Relaxed structures from a DFT study of interstitial H in amorphous In-Ga-Zn oxide (In:Ga:Zn = 1:3:2)

They can include metastable forms and reference structures, such as a clean host or a free molecule. Learned potentials proposed many of the starting structures, and made any amorphous part.

A periodic cell (Ga36HIn12O96Zn24, charge +1), relaxed in r2SCAN:
169
Lattice="12.777 0 0 0 12.777 0 0 0 12.777" pbc="T T T"
O 10.192 9.032 0.01
O 0.832 12.696 0.194
O 10.413 1.188 0.277
Ga 6.823 2.485 0.296
O 2.78 7.192 0.288
O 0.495 9.501 0.303
O 8.774 11.266 0.358
O 5.16 8.364 0.747
Ga 2.416 5.205 0.805
O 3.142 10.127 1.042
O 3.661 0.936 1.133
O 1.438 3.135 1.109
Zn 1.324 11.018 1.135
O 9.769 6.316 1.304
O 5.789 11.436 1.307
Ga 7.426 12.206 1.253
Zn 8.237 5.098 1.36
Zn 1.706 1.062 1.541
In 11.753 5.783 1.452
Ga 6.798 7.845 1.58
Ga 3.495 8.431 1.614
O 6.601 6.002 1.67
O 3.822 4.664 1.825
Zn 11.342 0.573 1.931
O 1.023 5.799 1.917
In 9.81 9.931 1.901
O 6.197 2.496 2.022
Zn 4.217 2.732 1.953
O 11.368 11.423 2.18
In 4.023 11.906 2.324
O 8.06 8.943 2.505
O 11.497 3.996 2.616
Ga 0.438 3.34 2.664
O 8.595 3.8 2.717
O 0.22 1.477 2.821
O 1.912 12.053 2.8
O 8.064 11.96 2.941
In 5.011 5.882 3.131
O 3.308 7.457 3.126
O 11.257 8.989 3.217
O 10.168 1.276 3.287
Ga 10.107 3.052 3.383
Ga 7.046 3.194 3.503
O 6.023 7.821 3.518
O 3.363 2.353 3.707
O 3.79 10.291 3.704
Ga 11.86 10.67 3.796
O 5.222 12.776 3.858
In 1.534 6.394 3.958
O 12.146 6.461 4.089
Ga 6.679 11.764 4.135
O 1.077 4.132 4.186
O 5.96 4.434 4.282
Zn 9.325 0.003 4.36
Zn 0.98 0.775 4.414
Zn 4.521 8.715 4.389
Ga 7.564 8.664 4.358
Ga 2.348 11.054 4.513
Ga 2.829 3.76 4.704
Ga 10.841 7.895 4.682
O 0.643 10.357 4.675
O 7.762 2.291 4.936
O 3.466 5.467 4.878
Zn 4.204 1.164 4.995
O 9.276 9.031 4.974
O 10.711 11.529 5.037
O 6.578 10.169 5.095
O 10.371 3.577 5.167
Ga 11.49 5.106 5.223
O 2.5 0.04 5.384
O 10.067 6.325 5.389
O 7.707 12.489 5.559
O 1.602 7.312 5.836
O 12.608 1.349 5.917
O 7.347 7.463 5.943
Ga 8.843 3.245 6.153
Zn 6.056 4.508 6.177
O 4.539 8.138 6.227
Zn 0.768 9.024 6.159
Ga 10.107 10.223 6.228
O 5.358 2.221 6.291
O 11.454 8.82 6.307
O 2.729 10.458 6.326
O 2.445 3.184 6.419
Ga 6.95 1.213 6.496
Ga 8.737 6.434 6.631
Ga 0.64 2.845 6.682
O 12.46 4.455 6.679
O 7.962 4.754 6.691
Ga 7.009 11.057 6.821
In 3.264 6.459 6.873
Ga 6.161 8.108 7.128
Ga 2.396 12.13 7.222
Ga 11.907 0.273 7.284
O 8.38 1.977 7.407
O 8.646 10.44 7.388
Zn 3.958 2.666 7.532
Ga 3.809 9.547 7.518
O 5.047 5.364 7.586
O 6.315 12.578 7.672
O 5.788 9.875 7.784
O 11.054 11.391 7.793
O 0.673 12.143 7.83
O 3.268 0.806 8.044
O 9.545 7.104 8.099
O 0.752 9.206 8.111
Zn 11.236 8.014 8.174
Zn 0.299 5.165 8.329
O 10.911 1.344 8.414
O 3.208 8.075 8.413
O 0.679 2.366 8.468
O 2.095 5.8 8.631
Ga 12.622 10.665 8.743
O 3.415 11.037 8.703
Zn 4.758 12.483 8.781
O 6.436 7.586 8.864
Ga 1.471 7.701 9.049
Zn 9.012 1.552 9.159
Ga 5.815 5.871 9.23
O 12.467 6.864 9.174
In 9.502 10.81 9.284
Zn 2.231 1.767 9.38
O 3.885 3.196 9.437
Ga 11.799 2.517 9.484
O 11.23 9.537 9.626
Zn 8.46 7.264 9.677
O 7.497 5.405 9.819
Zn 6.219 9.435 9.797
O 7.136 2.54 10.042
O 12.466 4.191 9.966
Zn 3.047 4.952 10.137
O 8.317 9.265 10.069
Ga 5.355 2.561 10.348
O 9.844 3.047 10.335
O 8.808 12.649 10.303
O 5.147 0.673 10.43
O 0.621 11.217 10.432
In 2.63 10.348 10.525
Ga 8.201 3.953 10.598
O 4.671 5.861 10.653
O 1.561 8.496 10.743
In 11.587 5.824 10.883
O 4.447 9.129 10.855
Zn 6.909 12.743 10.894
O 12.472 1.629 10.999
O 9.679 6.499 11.072
O 6.548 10.871 11.223
O 2.409 1.593 11.333
O 11.035 11.672 11.488
Ga 12.609 12.623 11.462
In 11.795 9.667 11.642
Zn 4.437 7.39 11.742
H 1.822 0.922 11.751
O 2.013 4.83 11.796
O 3.549 11.78 11.775
In 0.605 3.308 11.948
Zn 8.095 9.78 11.94
Ga 4.023 0.79 12.062
Ga 9.568 12.659 12.102
O 5.15 2.514 12.21
Zn 10.183 2.958 12.373
O 12.366 6.986 12.439
O 8.155 3.713 12.53
Ga 1.178 7.889 12.454
In 4.961 10.345 12.511
O 11.578 4.308 12.562
Ga 9.381 7.372 12.642
O 7.507 0.768 12.727
O 7.658 8.017 12.662

A periodic cell (Ga36HIn12O96Zn24, charge +1), relaxed in HSE06:
169
Lattice="12.777 0 0 0 12.777 0 0 0 12.777" pbc="T T T"
O 10.216 9.03 0.035
O 0.869 12.697 0.173
O 10.389 1.188 0.289
Ga 6.809 2.484 0.311
O 2.765 7.188 0.275
O 0.486 9.502 0.275
O 8.774 11.266 0.352
O 5.164 8.351 0.734
Ga 2.412 5.215 0.797
O 3.149 10.097 1.021
O 3.675 0.913 1.128
O 1.42 3.103 1.118
Zn 1.349 11.01 1.097
Ga 7.413 12.187 1.245
O 9.792 6.3 1.289
O 5.789 11.397 1.29
Zn 8.243 5.098 1.368
In 11.764 5.746 1.435
Zn 1.712 1.036 1.565
Ga 6.803 7.851 1.574
Ga 3.501 8.41 1.597
O 6.609 6.014 1.661
O 3.823 4.666 1.796
Zn 4.209 2.723 1.944
O 1.023 5.782 1.92
In 9.8 9.922 1.902
Zn 11.306 0.574 1.952
O 6.194 2.544 2.038
O 11.323 11.42 2.196
In 4.023 11.861 2.296
O 8.058 8.945 2.511
O 11.499 3.978 2.615
Ga 0.434 3.314 2.673
O 8.593 3.82 2.744
O 0.214 1.454 2.841
O 1.932 12.029 2.764
O 8.043 11.96 2.934
In 5.005 5.88 3.083
O 3.319 7.422 3.097
O 11.231 8.985 3.224
O 10.154 1.291 3.314
Ga 10.1 3.065 3.405
Ga 7.039 3.227 3.525
O 6.021 7.815 3.513
O 3.368 2.365 3.7
O 3.756 10.257 3.686
Ga 11.834 10.659 3.797
O 5.199 12.716 3.821
In 1.539 6.369 3.956
O 12.163 6.446 4.108
Ga 6.67 11.75 4.13
O 1.078 4.117 4.183
O 5.983 4.507 4.288
Ga 7.549 8.646 4.357
Zn 4.503 8.691 4.377
Zn 9.304 12.771 4.353
Zn 0.926 0.777 4.458
Ga 2.333 11.053 4.488
Ga 2.825 3.748 4.716
Ga 10.859 7.876 4.68
O 0.624 10.379 4.661
Zn 4.183 1.115 4.945
O 3.446 5.459 4.888
O 7.745 2.328 4.954
O 9.254 8.954 5.002
O 10.663 11.492 5.024
O 6.597 10.162 5.098
O 10.367 3.586 5.184
Ga 11.505 5.098 5.24
O 2.463 0.022 5.367
O 10.097 6.321 5.406
O 7.675 12.495 5.551
O 1.62 7.335 5.8
O 12.584 1.359 5.96
O 7.314 7.408 5.953
Zn 6.164 4.844 6.129
Zn 0.771 9.037 6.145
Ga 8.83 3.258 6.166
O 4.538 8.147 6.224
Ga 10.084 10.186 6.206
O 5.308 2.053 6.266
O 11.454 8.827 6.287
O 2.715 10.46 6.315
O 2.439 3.155 6.419
Ga 6.941 1.204 6.509
Ga 8.783 6.484 6.644
Ga 0.64 2.845 6.711
O 12.479 4.457 6.689
O 8.025 4.797 6.728
Ga 7.016 11.056 6.823
In 3.249 6.482 6.864
Ga 6.148 8.101 7.138
Ga 2.385 12.123 7.209
Ga 11.902 0.286 7.33
O 8.371 1.981 7.407
O 8.656 10.443 7.378
Zn 3.974 2.615 7.498
Ga 3.807 9.555 7.497
O 5.082 5.479 7.571
O 6.371 12.556 7.727
O 5.785 9.871 7.768
O 11.055 11.409 7.815
O 0.67 12.142 7.829
O 3.254 0.779 8.047
O 9.565 7.178 8.101
O 0.701 9.191 8.106
Zn 11.28 8.048 8.188
Zn 0.305 5.167 8.349
O 10.91 1.36 8.444
O 3.183 8.093 8.384
O 0.678 2.372 8.493
O 2.105 5.811 8.623
O 3.417 11.028 8.689
Ga 12.621 10.675 8.751
Zn 4.764 12.483 8.766
O 6.461 7.613 8.877
Ga 1.469 7.708 9.047
Zn 9.003 1.569 9.168
Ga 5.833 5.906 9.244
O 12.478 6.865 9.193
In 9.504 10.824 9.265
Zn 2.243 1.76 9.381
O 3.908 3.186 9.405
Ga 11.801 2.526 9.508
Zn 8.483 7.288 9.682
O 11.232 9.569 9.651
O 7.503 5.421 9.84
Zn 6.225 9.452 9.787
O 7.125 2.554 10.04
O 12.45 4.201 9.974
Zn 3.057 4.936 10.125
O 8.336 9.299 10.07
O 9.826 3.062 10.347
O 8.821 12.643 10.316
O 5.147 0.663 10.434
Ga 5.35 2.546 10.351
O 0.64 11.234 10.42
In 2.642 10.354 10.507
Ga 8.182 3.956 10.61
O 4.669 5.867 10.639
O 1.59 8.504 10.733
O 4.447 9.129 10.845
In 11.592 5.828 10.889
Zn 6.914 12.736 10.906
O 12.476 1.641 11.019
O 9.707 6.532 11.074
O 6.54 10.865 11.223
O 2.419 1.578 11.332
O 11.064 11.695 11.513
Ga 12.637 12.632 11.456
Zn 4.423 7.393 11.729
In 11.775 9.702 11.654
H 1.832 0.926 11.77
O 2.024 4.795 11.799
O 3.556 11.762 11.767
Zn 8.091 9.786 11.936
In 0.602 3.306 11.971
Ga 4.021 0.774 12.06
Ga 9.58 12.651 12.106
O 5.15 2.505 12.208
Zn 10.169 2.954 12.369
O 12.394 6.952 12.443
Ga 1.172 7.898 12.43
O 8.138 3.708 12.538
In 4.958 10.329 12.495
O 11.579 4.296 12.558
O 7.477 0.765 12.747
Ga 9.402 7.379 12.651
O 7.684 8.027 12.674

A periodic cell (Ga36HIn12O96Zn24, charge -1), relaxed in r2SCAN:
169
Lattice="12.777 0 0 0 12.777 0 0 0 12.777" pbc="T T T"
O 7.369 0.834 0.001
O 10.256 9.095 0.044
O 2.758 7.177 0.304
O 0.509 9.47 0.326
O 8.769 11.307 0.324
O 10.233 1.185 0.411
Ga 6.927 2.612 0.355
O 0.441 12.668 0.494
Ga 2.389 5.114 0.737
O 5.155 8.384 0.747
O 3.585 0.898 1.037
O 1.438 3.129 1.023
O 3.119 10.142 1.027
Zn 1.254 11.003 1.192
Ga 7.409 12.249 1.228
Zn 8.301 5.102 1.331
O 9.796 6.358 1.278
O 5.814 11.364 1.326
In 11.754 5.729 1.387
Zn 1.673 1.059 1.49
O 6.65 6.013 1.638
Ga 6.808 7.862 1.564
Ga 3.483 8.446 1.606
Zn 11.452 0.52 1.843
O 3.795 4.624 1.794
Zn 4.208 2.679 1.867
O 1.019 5.691 1.905
In 9.753 9.957 1.916
O 6.185 2.515 2.052
O 11.312 11.381 2.219
In 4.004 11.898 2.263
Ga 0.479 3.382 2.614
O 8.05 8.923 2.553
O 8.606 3.794 2.723
O 11.508 4.001 2.653
O 0.275 1.531 2.83
O 1.9 12.027 2.83
O 8.064 11.932 2.912
In 5.001 5.86 3.031
O 3.307 7.421 3.098
O 10.271 1.213 3.293
Ga 10.116 2.982 3.347
O 11.198 8.967 3.25
Ga 7.038 3.213 3.514
O 6.014 7.772 3.518
O 3.399 2.342 3.68
O 3.764 10.242 3.654
Ga 11.816 10.639 3.819
O 5.208 12.707 3.805
In 1.54 6.345 3.934
O 12.158 6.44 4.073
Ga 6.674 11.713 4.104
O 1.118 4.113 4.175
O 6 4.516 4.276
Zn 9.305 12.772 4.329
Zn 0.999 0.755 4.385
Ga 7.53 8.593 4.4
Zn 4.527 8.697 4.366
Ga 2.335 11.014 4.479
Ga 2.859 3.711 4.729
Ga 10.852 7.85 4.69
O 0.612 10.359 4.689
O 7.737 2.264 4.909
O 3.466 5.438 4.899
Zn 4.199 1.101 4.95
O 10.634 11.466 5.031
O 10.352 3.522 5.146
Ga 11.481 5.046 5.146
O 9.229 8.901 5.074
O 6.57 10.125 5.082
O 10.081 6.28 5.373
O 2.501 12.77 5.373
O 7.67 12.447 5.537
O 1.575 7.322 5.791
O 12.622 1.29 5.898
O 7.279 7.33 5.977
Ga 8.813 3.197 6.134
Zn 6.217 4.963 6.079
O 4.506 8.144 6.191
Zn 0.754 9.023 6.17
Ga 10.084 10.169 6.23
O 5.267 2.021 6.285
O 11.456 8.797 6.315
O 2.712 10.407 6.297
O 2.436 3.122 6.437
Ga 6.891 1.145 6.486
Ga 0.611 2.832 6.641
O 12.469 4.456 6.613
Ga 8.796 6.452 6.645
O 8.046 4.754 6.714
In 3.218 6.483 6.834
Ga 6.989 10.965 6.828
Ga 6.043 7.824 7.238
Ga 2.452 12.073 7.181
Ga 11.916 0.313 7.328
O 8.304 1.944 7.377
O 8.677 10.482 7.403
O 5.248 5.834 7.503
Ga 3.858 9.534 7.477
Zn 3.958 2.591 7.608
O 6.306 12.482 7.692
O 5.809 9.739 7.77
O 11.149 11.391 7.781
O 0.765 12.267 7.99
O 3.249 0.78 8.059
O 9.555 7.146 8.114
O 0.771 9.241 8.124
Zn 11.245 8.052 8.223
Zn 0.294 5.153 8.284
O 10.797 1.32 8.375
O 0.472 2.332 8.41
O 3.197 8.091 8.394
O 2.11 5.774 8.572
O 3.466 11.033 8.651
Ga 12.639 10.683 8.796
Zn 4.783 12.538 8.858
O 6.523 7.58 9.025
Ga 1.475 7.678 9.034
Zn 8.903 1.53 9.148
O 12.489 6.862 9.142
Zn 1.723 1.13 9.165
O 4.336 3.526 9.257
Ga 5.825 5.841 9.35
In 9.537 10.869 9.294
Ga 11.591 2.567 9.476
Zn 8.456 7.29 9.696
O 11.241 9.564 9.653
Zn 6.25 9.476 9.782
O 12.435 4.204 9.888
O 7.488 5.291 9.854
O 7.203 2.305 10.114
Zn 3.093 4.885 10.094
O 8.346 9.336 10.081
O 9.824 3.105 10.24
O 8.82 12.636 10.339
In 2.633 10.278 10.443
O 5.038 0.754 10.515
Ga 5.361 2.627 10.501
O 0.65 11.158 10.484
O 4.577 5.989 10.638
Ga 8.137 3.833 10.668
O 1.598 8.432 10.733
O 4.462 9.165 10.849
Zn 6.88 0.124 10.942
In 11.591 5.804 10.873
O 9.725 6.612 11.048
O 1.677 1.083 11.055
O 12.026 1.727 11.111
O 6.51 10.969 11.176
O 11.169 11.8 11.431
Ga 0.07 0.022 11.469
H 3.55 2.404 11.713
O 1.994 4.785 11.713
In 11.828 9.822 11.678
O 3.411 11.737 11.72
Ga 3.462 0.809 11.823
In 0.655 3.18 11.795
Zn 4.412 7.448 11.778
Zn 8.046 9.869 11.918
O 5.617 3.338 12.141
Ga 9.671 12.654 12.076
Zn 10.317 2.877 12.298
O 12.377 6.951 12.434
Ga 1.166 7.871 12.441
O 11.652 4.287 12.521
In 4.931 10.433 12.467
O 8.395 3.71 12.572
Ga 9.434 7.455 12.632
O 7.702 8.099 12.678

A periodic cell (Ga36HIn12O96Zn24, charge -1), relaxed in HSE06:
169
Lattice="12.777 0 0 0 12.777 0 0 0 12.777" pbc="T T T"
O 7.27 0.859 0.03
O 10.284 9.111 0.063
O 2.761 7.161 0.265
O 0.523 9.455 0.302
O 8.773 11.326 0.313
O 10.241 1.171 0.391
Ga 6.939 2.648 0.38
O 0.489 12.642 0.494
Ga 2.368 5.1 0.74
O 5.169 8.36 0.718
O 3.585 0.879 1.075
O 1.421 3.13 1.052
O 3.147 10.099 1.051
Zn 1.305 10.977 1.166
Ga 7.398 12.246 1.208
Zn 8.337 5.125 1.347
O 9.836 6.37 1.263
O 5.815 11.338 1.318
In 11.776 5.705 1.356
Zn 1.673 1.011 1.544
O 6.674 6.034 1.625
Ga 6.821 7.879 1.552
Ga 3.5 8.392 1.565
O 3.807 4.622 1.751
Zn 11.409 0.518 1.859
Zn 4.147 2.663 1.933
O 1.024 5.743 1.893
In 9.75 9.956 1.913
O 6.135 2.632 2.025
O 11.277 11.384 2.238
In 4.015 11.849 2.269
Ga 0.449 3.338 2.63
O 11.496 3.98 2.608
O 8.05 8.942 2.551
O 8.59 3.833 2.76
O 1.928 12.003 2.817
O 0.261 1.496 2.858
O 8.042 11.954 2.897
In 5.014 5.863 2.968
O 3.332 7.384 3.067
O 10.24 1.241 3.295
O 11.182 8.968 3.257
Ga 10.098 3.008 3.353
Ga 7.01 3.265 3.516
O 6.017 7.777 3.503
O 3.365 2.354 3.718
O 3.768 10.248 3.698
Ga 11.797 10.633 3.825
O 5.203 12.707 3.78
In 1.534 6.339 3.933
O 12.163 6.428 4.099
Ga 6.671 11.726 4.098
O 1.091 4.12 4.155
O 5.966 4.565 4.266
Zn 9.298 12.769 4.317
Zn 0.954 0.758 4.445
Ga 7.513 8.595 4.39
Zn 4.502 8.663 4.351
Ga 2.326 11.021 4.481
Ga 10.859 7.836 4.685
O 0.597 10.388 4.684
Ga 2.808 3.717 4.761
Zn 4.178 1.075 4.939
O 7.695 2.303 4.896
O 3.408 5.434 4.931
O 10.6 11.442 5.023
O 10.348 3.537 5.144
O 9.209 8.852 5.075
O 6.589 10.139 5.075
Ga 11.483 5.05 5.177
O 10.091 6.282 5.387
O 2.473 12.763 5.38
O 7.66 12.462 5.522
O 1.59 7.36 5.754
O 12.585 1.298 5.942
Zn 6.248 5.086 6.046
O 7.254 7.314 5.983
Ga 8.792 3.215 6.114
O 4.501 8.151 6.192
Zn 0.746 9.042 6.162
Ga 10.051 10.138 6.199
O 5.247 1.969 6.281
O 11.442 8.807 6.298
O 2.687 10.415 6.309
O 2.393 3.09 6.445
Ga 6.889 1.146 6.481
O 12.47 4.453 6.631
Ga 8.803 6.477 6.644
Ga 0.58 2.822 6.699
O 8.055 4.78 6.691
In 3.2 6.504 6.83
Ga 6.987 10.961 6.816
Ga 2.427 12.071 7.192
O 8.32 1.938 7.331
Ga 6.027 7.822 7.252
Ga 11.909 0.325 7.382
O 8.677 10.484 7.386
O 5.239 5.862 7.511
Ga 3.848 9.537 7.465
Zn 3.94 2.56 7.58
O 6.312 12.467 7.68
O 5.805 9.731 7.764
O 11.145 11.41 7.816
O 0.756 12.272 8
O 3.235 0.756 8.066
O 9.562 7.19 8.098
O 0.72 9.235 8.122
Zn 11.266 8.078 8.23
Zn 0.277 5.16 8.306
O 10.785 1.345 8.391
O 3.169 8.102 8.371
O 0.456 2.321 8.459
O 2.095 5.788 8.561
O 3.462 11.019 8.652
Ga 12.642 10.7 8.813
Zn 4.785 12.52 8.836
O 6.551 7.576 9.03
Ga 1.461 7.69 9.03
Zn 8.896 1.543 9.129
Zn 1.752 1.171 9.205
O 12.484 6.87 9.158
O 4.263 3.449 9.26
Ga 5.865 5.839 9.348
In 9.541 10.863 9.27
Ga 11.538 2.569 9.529
Zn 8.475 7.292 9.686
O 11.252 9.59 9.682
O 7.498 5.211 9.812
Zn 6.266 9.486 9.774
O 12.365 4.211 9.878
O 7.174 2.148 10.018
Zn 3.095 4.882 10.067
O 8.352 9.357 10.071
O 9.75 3.053 10.306
O 8.868 12.595 10.347
In 2.653 10.284 10.446
O 4.998 0.7 10.519
Ga 5.327 2.557 10.459
O 0.699 11.195 10.473
O 4.58 5.984 10.595
O 1.617 8.446 10.721
Ga 7.94 3.738 10.761
O 4.474 9.171 10.842
Zn 6.912 0.149 10.926
In 11.561 5.803 10.869
O 9.736 6.66 11.048
O 1.777 1.157 11.111
O 12.097 1.709 11.107
O 6.506 10.984 11.175
Ga 0.139 0.024 11.484
O 11.242 11.804 11.462
O 2.018 4.729 11.715
Zn 4.41 7.44 11.736
In 11.837 9.835 11.691
In 0.648 3.179 11.823
O 6.024 3.521 11.841
O 3.397 11.708 11.772
Ga 3.51 0.785 11.873
H 3.841 2.4 11.857
Zn 8.045 9.894 11.903
Ga 9.727 12.628 12.057
Zn 10.286 2.886 12.3
O 12.397 6.925 12.41
Ga 1.169 7.86 12.413
O 11.661 4.278 12.506
In 4.941 10.419 12.462
Ga 9.456 7.482 12.637
O 8.449 3.694 12.652
O 7.732 8.13 12.688

A periodic cell (Ga36HIn12O96Zn24, charge -1), relaxed in r2SCAN:
169
Lattice="12.777 0 0 0 12.777 0 0 0 12.777" pbc="T T T"
O 7.357 0.842 0.046
O 10.237 9.092 0.079
O 2.781 7.201 0.246
O 0.553 9.467 0.253
O 8.797 11.321 0.303
O 10.269 1.191 0.402
Ga 6.826 2.596 0.355
O 0.577 12.628 0.44
Ga 2.376 5.237 0.774
O 3.63 0.921 0.934
O 5.227 8.501 0.919
O 1.442 3.124 1.082
O 3.125 10.119 1.11
Zn 1.326 10.982 1.167
O 5.833 11.382 1.249
Ga 7.437 12.239 1.24
O 9.777 6.342 1.315
Zn 8.27 5.102 1.358
In 11.737 5.74 1.436
Zn 1.712 1.033 1.517
Ga 6.823 7.854 1.603
Ga 3.517 8.39 1.558
O 6.627 6.01 1.663
Zn 4.169 2.732 1.785
O 3.769 4.674 1.791
Zn 11.429 0.514 1.868
O 1.002 5.887 1.874
In 9.723 9.965 1.955
O 6.133 2.583 2.059
O 11.323 11.376 2.199
In 4.055 11.844 2.236
Ga 0.425 3.291 2.631
O 11.479 3.953 2.621
O 8.058 8.892 2.611
O 8.578 3.797 2.741
O 0.245 1.453 2.835
O 1.994 12.084 2.832
O 8.109 11.846 2.909
In 4.989 5.868 3.055
O 3.305 7.443 3.093
O 10.223 1.209 3.283
O 11.186 8.975 3.278
Ga 10.076 2.978 3.367
Ga 7.016 3.205 3.537
O 3.336 2.344 3.588
O 6.027 7.724 3.604
O 5.323 12.75 3.669
O 3.856 10.35 3.779
Ga 11.823 10.647 3.812
In 1.504 6.391 3.913
O 12.101 6.421 4.04
O 1.08 4.146 4.108
Ga 6.697 11.674 4.101
O 5.968 4.498 4.295
Zn 4.515 8.699 4.333
Zn 9.312 12.757 4.344
Zn 0.98 0.737 4.429
Ga 7.528 8.565 4.453
Ga 2.37 11.074 4.529
Ga 2.813 3.721 4.649
O 0.637 10.405 4.646
Ga 10.85 7.861 4.728
Zn 4.188 1.055 4.767
O 7.772 2.259 4.911
O 3.41 5.448 4.86
O 10.631 11.453 5.026
O 9.224 8.877 5.131
O 6.573 10.115 5.107
O 10.329 3.533 5.152
Ga 11.471 5.039 5.153
O 2.525 0.05 5.427
O 10.123 6.298 5.482
O 7.686 12.42 5.537
O 1.541 7.388 5.749
O 12.576 1.308 5.887
Zn 6.262 5.061 6.045
O 7.263 7.301 6.036
O 5.297 1.904 6.097
Ga 8.803 3.2 6.166
O 4.474 8.172 6.182
Zn 0.776 9.116 6.184
O 11.465 8.827 6.344
Ga 10.084 10.19 6.26
O 2.644 10.453 6.345
O 2.422 3.104 6.357
Ga 6.918 1.114 6.458
O 12.479 4.427 6.592
Ga 0.611 2.799 6.676
Ga 8.8 6.465 6.709
O 8.051 4.761 6.751
In 3.171 6.518 6.787
Ga 6.964 10.941 6.85
Zn 3.976 2.415 7.332
Ga 5.983 7.793 7.267
Ga 2.414 12.172 7.285
Ga 11.942 0.335 7.373
O 8.258 1.961 7.419
O 5.19 5.853 7.433
Ga 3.842 9.565 7.447
O 8.64 10.438 7.413
O 6.309 12.482 7.713
O 5.801 9.709 7.791
O 11.054 11.406 7.823
O 0.671 12.105 7.822
O 3.21 0.861 8.203
Zn 0.166 5.214 8.244
O 9.526 7.143 8.197
Zn 11.206 8.075 8.25
O 0.728 9.212 8.164
O 10.781 1.353 8.379
O 0.492 2.168 8.403
O 3.187 8.139 8.408
O 1.989 5.85 8.468
O 3.49 11.074 8.637
Ga 12.6 10.689 8.786
O 5.06 3.417 8.881
Zn 4.773 12.567 8.863
Ga 1.426 7.656 8.991
H 4.117 3.653 9.13
O 6.444 7.482 9.061
Zn 8.942 1.481 9.161
O 12.412 6.876 9.198
Ga 5.737 5.705 9.281
In 9.496 10.821 9.296
Zn 2.191 2.214 9.405
Ga 11.669 2.523 9.488
O 11.234 9.577 9.7
O 12.412 4.202 9.845
Zn 8.376 7.213 9.754
Zn 6.256 9.411 9.784
O 7.393 5.21 9.897
Zn 2.679 4.645 10.04
O 8.324 9.275 10.097
O 7.328 2.207 10.265
O 9.881 3.08 10.325
O 4.303 5.725 10.398
In 2.645 10.216 10.363
O 0.725 11.171 10.434
O 8.846 12.59 10.363
Ga 5.535 2.543 10.469
O 4.982 0.75 10.594
Ga 8.219 3.833 10.681
O 1.784 8.242 10.747
O 4.471 9.093 10.804
In 11.55 5.769 10.89
Zn 6.916 0.045 11.037
O 12.199 1.691 11.086
O 9.642 6.502 11.104
O 1.952 1.258 11.184
Zn 3.802 7.353 11.154
O 6.496 10.925 11.163
Ga 0.255 0.025 11.415
O 11.276 11.839 11.443
In 11.793 9.852 11.727
O 3.441 11.55 11.733
O 1.804 4.966 11.81
Ga 3.536 0.575 11.862
In 0.669 3.209 11.877
Zn 8.059 9.85 11.933
Ga 9.756 12.637 12.066
O 5.308 3.034 12.188
Zn 10.284 2.898 12.363
O 12.27 6.99 12.433
O 11.63 4.282 12.547
Ga 1.108 7.81 12.452
In 4.977 10.259 12.487
O 8.267 3.716 12.593
Ga 9.437 7.436 12.659
O 7.717 8.099 12.719
